Relaxed structures from a DFT study of CH3 adsorbed on Si(100)-(2×1), with one OH and one H on each dimer, and every OH on the same side of the row

They can include metastable forms and reference structures, such as a clean host or a free molecule. Learned potentials proposed many of the starting structures, and made any amorphous part.

A slab (CH27O4Si56, net moment 1 μB), relaxed in r2SCAN+rVV10 with the first 32 atoms held:
88
Lattice="10.8715 0 0 0 10.8715 0 0 0 28" pbc="T T F"
H 0.806 0.806 5.006
H 6.239 0.804 5
H 1.912 1.912 5.006
H 7.35 1.914 5
H 3.524 3.524 5.006
H 8.957 3.522 5
H 4.63 4.63 5.006
H 10.068 4.632 5
H 0.804 6.239 5
H 6.242 6.242 5.006
H 7.348 7.348 5.006
H 1.914 7.35 5
H 3.522 8.957 5
H 8.959 8.959 5.006
H 4.632 10.068 5
H 10.066 10.066 5.006
Si 0 0 5.928
Si 5.436 0 5.928
Si 2.718 2.718 5.928
Si 8.154 2.718 5.928
Si 0 5.436 5.928
Si 5.436 5.436 5.928
Si 2.718 8.154 5.928
Si 8.154 8.154 5.928
Si 4.077 1.359 7.287
Si 9.513 1.359 7.287
Si 1.359 4.077 7.287
Si 6.795 4.077 7.287
Si 4.077 6.795 7.287
Si 9.513 6.795 7.287
Si 1.359 9.513 7.287
Si 6.795 9.513 7.287
Si 8.131 0.023 8.644
Si 5.456 2.698 8.644
Si 10.857 2.739 8.639
Si 8.169 5.416 8.639
Si 2.695 5.459 8.646
Si 0.023 8.132 8.643
Si 5.414 8.169 8.64
Si 2.736 10.858 8.64
Si 1.371 1.374 9.936
Si 4.076 4.078 9.924
Si 6.779 6.779 9.932
Si 9.514 9.513 9.92
Si 6.792 1.361 10.08
Si 9.518 4.08 10.052
Si 1.361 6.798 10.084
Si 4.073 9.512 10.053
Si 8.158 8.14 11.225
Si 0.009 10.87 11.235
Si 2.735 2.729 11.264
Si 5.423 5.42 11.265
Si 8.178 2.717 11.451
Si 10.863 5.435 11.463
Si 2.719 8.172 11.467
Si 5.431 10.854 11.455
Si 9.586 1.288 12.712
Si 3.995 1.389 12.722
Si 1.401 3.996 12.723
Si 6.769 4.149 12.708
Si 4.152 6.754 12.723
Si 9.444 6.864 12.719
Si 6.859 9.426 12.695
Si 1.289 9.588 12.729
Si 5.267 2.888 13.948
Si 7.649 5.949 13.932
Si 5.943 7.657 13.949
Si 10.35 8.674 13.916
Si 8.632 10.366 13.909
Si 2.203 0.501 13.96
Si 0.502 2.196 13.954
Si 2.889 5.262 13.991
O 4.075 4.068 14.708
H 5.802 2.379 15.244
H 8.045 5.556 15.326
H 10.693 8.323 15.332
H 2.588 0.115 15.352
H 1.418 6.671 15.374
O 0.09 2.561 15.536
O 5.468 8.1 15.485
O 8.085 10.725 15.45
H 10.313 3.265 15.631
H 4.333 4.307 15.614
C 2.218 5.96 15.591
H 5.998 8.8 15.882
H 8.71 0.331 16.004
H 2.992 6.503 16.14
H 1.806 5.17 16.224

A slab (CH27O4Si56, net moment 1 μB), relaxed in r2SCAN+rVV10 with the first 32 atoms held:
88
Lattice="10.8715 0 0 0 10.8715 0 0 0 28" pbc="T T F"
H 0.806 0.806 5.006
H 6.239 0.804 5
H 1.912 1.912 5.006
H 7.35 1.914 5
H 3.524 3.524 5.006
H 8.957 3.522 5
H 4.63 4.63 5.006
H 10.068 4.632 5
H 0.804 6.239 5
H 6.242 6.242 5.006
H 7.348 7.348 5.006
H 1.914 7.35 5
H 3.522 8.957 5
H 8.959 8.959 5.006
H 4.632 10.068 5
H 10.066 10.066 5.006
Si 0 0 5.928
Si 5.436 0 5.928
Si 2.718 2.718 5.928
Si 8.154 2.718 5.928
Si 0 5.436 5.928
Si 5.436 5.436 5.928
Si 2.718 8.154 5.928
Si 8.154 8.154 5.928
Si 4.077 1.359 7.287
Si 9.513 1.359 7.287
Si 1.359 4.077 7.287
Si 6.795 4.077 7.287
Si 4.077 6.795 7.287
Si 9.513 6.795 7.287
Si 1.359 9.513 7.287
Si 6.795 9.513 7.287
Si 8.13 0.023 8.643
Si 5.454 2.694 8.642
Si 10.852 2.739 8.646
Si 8.178 5.417 8.644
Si 2.694 5.459 8.643
Si 0.018 8.132 8.644
Si 5.415 8.177 8.643
Si 2.743 10.852 8.644
Si 1.365 1.36 9.926
Si 4.073 4.074 9.92
Si 6.798 6.799 9.923
Si 9.503 9.508 9.924
Si 6.792 1.358 10.078
Si 9.516 4.08 10.079
Si 1.356 6.795 10.077
Si 4.081 9.516 10.079
Si 5.453 5.417 11.226
Si 0.017 10.855 11.232
Si 2.721 2.713 11.258
Si 8.152 8.15 11.259
Si 8.154 2.717 11.467
Si 0.004 5.436 11.482
Si 2.726 8.147 11.466
Si 5.445 10.865 11.486
Si 9.582 1.275 12.689
Si 4.026 1.425 12.736
Si 1.429 4.011 12.743
Si 6.734 4.142 12.726
Si 4.156 6.708 12.691
Si 9.446 6.86 12.735
Si 1.3 9.562 12.726
Si 6.862 9.439 12.759
Si 2.191 0.525 13.872
Si 0.472 2.208 13.931
Si 4.941 3.227 13.944
Si 3.229 4.941 13.948
Si 7.652 5.935 13.944
Si 5.917 7.626 13.95
Si 10.374 8.653 13.943
Si 8.672 10.376 13.949
H 5.313 2.867 15.346
H 8.014 5.563 15.345
H 10.743 8.292 15.345
O 10.768 2.545 15.457
O 2.747 5.373 15.48
O 5.332 7.938 15.477
O 8.221 10.828 15.486
H 8.78 0.624 15.898
H 3.292 6.041 15.91
H 0.45 3.107 16.008
H 5.716 8.675 15.962
H 4.152 10.617 16.265
H 5.908 0.054 16.38
C 4.974 10.854 16.938
H 4.78 0.94 17.418
H 5.051 10.084 17.706

A slab (CH27O4Si56, net moment 1 μB), relaxed in r2SCAN+rVV10 with the first 32 atoms held:
88
Lattice="10.8715 0 0 0 10.8715 0 0 0 28" pbc="T T F"
H 0.806 0.806 5.006
H 6.239 0.804 5
H 1.912 1.912 5.006
H 7.35 1.914 5
H 3.524 3.524 5.006
H 8.957 3.522 5
H 4.63 4.63 5.006
H 10.068 4.632 5
H 0.804 6.239 5
H 6.242 6.242 5.006
H 7.348 7.348 5.006
H 1.914 7.35 5
H 3.522 8.957 5
H 8.959 8.959 5.006
H 4.632 10.068 5
H 10.066 10.066 5.006
Si 0 0 5.928
Si 5.436 0 5.928
Si 2.718 2.718 5.928
Si 8.154 2.718 5.928
Si 0 5.436 5.928
Si 5.436 5.436 5.928
Si 2.718 8.154 5.928
Si 8.154 8.154 5.928
Si 4.077 1.359 7.287
Si 9.513 1.359 7.287
Si 1.359 4.077 7.287
Si 6.795 4.077 7.287
Si 4.077 6.795 7.287
Si 9.513 6.795 7.287
Si 1.359 9.513 7.287
Si 6.795 9.513 7.287
Si 8.131 0.024 8.643
Si 5.456 2.699 8.643
Si 10.851 2.738 8.646
Si 8.175 5.413 8.644
Si 2.695 5.459 8.643
Si 0.024 8.134 8.643
Si 5.413 8.176 8.643
Si 2.738 10.849 8.644
Si 1.359 1.354 9.928
Si 4.077 4.081 9.924
Si 6.79 6.792 9.921
Si 9.512 9.513 9.92
Si 6.795 1.363 10.076
Si 9.514 4.077 10.079
Si 1.361 6.797 10.079
Si 4.075 9.512 10.079
Si 2.729 2.704 11.243
Si 8.166 8.138 11.23
Si 5.441 5.43 11.251
Si 0.006 10.863 11.252
Si 8.155 2.716 11.477
Si 0.007 5.434 11.472
Si 2.726 8.147 11.483
Si 5.442 10.867 11.47
Si 9.575 1.282 12.729
Si 4.027 1.421 12.732
Si 1.434 4.001 12.712
Si 6.732 4.142 12.732
Si 4.149 6.719 12.743
Si 9.45 6.857 12.723
Si 6.87 9.43 12.701
Si 1.297 9.566 12.737
Si 2.196 0.527 13.882
Si 0.488 2.223 13.94
Si 4.94 3.221 13.946
Si 7.66 5.936 13.938
Si 5.951 7.65 13.946
Si 10.363 8.652 13.939
Si 8.642 10.355 13.939
Si 3.211 4.919 13.953
H 5.305 2.852 15.347
H 8.029 5.573 15.341
H 10.706 8.285 15.345
O 10.843 2.624 15.47
O 2.657 5.269 15.483
O 5.473 8.068 15.483
O 8.09 10.717 15.47
H 0.53 3.245 15.948
H 6.01 8.738 15.918
H 8.627 0.46 15.979
H 3.116 5.966 15.964
H 2.701 8.358 15.954
C 2.388 8.318 16.996
H 1.646 7.533 17.133
H 1.948 9.275 17.268
H 3.256 8.127 17.624

A slab (H24O4Si56), relaxed in r2SCAN+rVV10 with the first 32 atoms held:
84
Lattice="10.8715 0 0 0 10.8715 0 0 0 28" pbc="T T F"
H 0.806 0.806 5.006
H 6.239 0.804 5
H 1.912 1.912 5.006
H 7.35 1.914 5
H 3.524 3.524 5.006
H 8.957 3.522 5
H 4.63 4.63 5.006
H 10.068 4.632 5
H 0.804 6.239 5
H 6.242 6.242 5.006
H 7.348 7.348 5.006
H 1.914 7.35 5
H 3.522 8.957 5
H 8.959 8.959 5.006
H 4.632 10.068 5
H 10.066 10.066 5.006
Si 0 0 5.928
Si 5.436 0 5.928
Si 2.718 2.718 5.928
Si 8.154 2.718 5.928
Si 0 5.436 5.928
Si 5.436 5.436 5.928
Si 2.718 8.154 5.928
Si 8.154 8.154 5.928
Si 4.077 1.359 7.287
Si 9.513 1.359 7.287
Si 1.359 4.077 7.287
Si 6.795 4.077 7.287
Si 4.077 6.795 7.287
Si 9.513 6.795 7.287
Si 1.359 9.513 7.287
Si 6.795 9.513 7.287
Si 8.133 0.021 8.641
Si 5.457 2.7 8.638
Si 10.858 2.736 8.646
Si 8.168 5.416 8.647
Si 2.692 5.463 8.644
Si 0.025 8.133 8.642
Si 5.417 8.168 8.646
Si 2.736 10.853 8.646
Si 1.368 1.367 9.941
Si 4.079 4.083 9.914
Si 6.778 6.779 9.944
Si 9.515 9.514 9.918
Si 6.794 1.363 10.067
Si 9.522 4.083 10.068
Si 1.359 6.802 10.085
Si 4.069 9.502 10.07
Si 8.166 8.138 11.229
Si 0.005 10.866 11.245
Si 2.733 2.747 11.254
Si 5.391 5.435 11.279
Si 5.443 10.855 11.447
Si 8.172 2.712 11.453
Si 0.008 5.428 11.476
Si 2.727 8.149 11.49
Si 9.583 1.288 12.726
Si 3.992 1.386 12.698
Si 1.48 4.058 12.738
Si 6.766 4.163 12.697
Si 9.451 6.861 12.726
Si 6.861 9.422 12.693
Si 1.29 9.579 12.732
Si 4.078 6.683 12.787
Si 2.188 0.515 13.944
Si 0.498 2.258 13.922
Si 7.643 5.964 13.939
Si 5.903 7.662 13.944
Si 10.363 8.66 13.94
Si 8.633 10.357 13.928
Si 5.238 2.915 13.958
Si 2.729 5.386 14.289
O 4.107 4.033 14.735
H 5.853 2.305 15.173
H 2.573 0.169 15.346
H 8.004 5.577 15.339
H 10.718 8.3 15.346
O 0.009 2.653 15.469
O 5.492 8.124 15.486
O 8.068 10.719 15.458
H 4.234 4.083 15.689
H 0.374 3.476 15.809
H 6.066 8.787 15.883
H 8.639 0.404 15.996
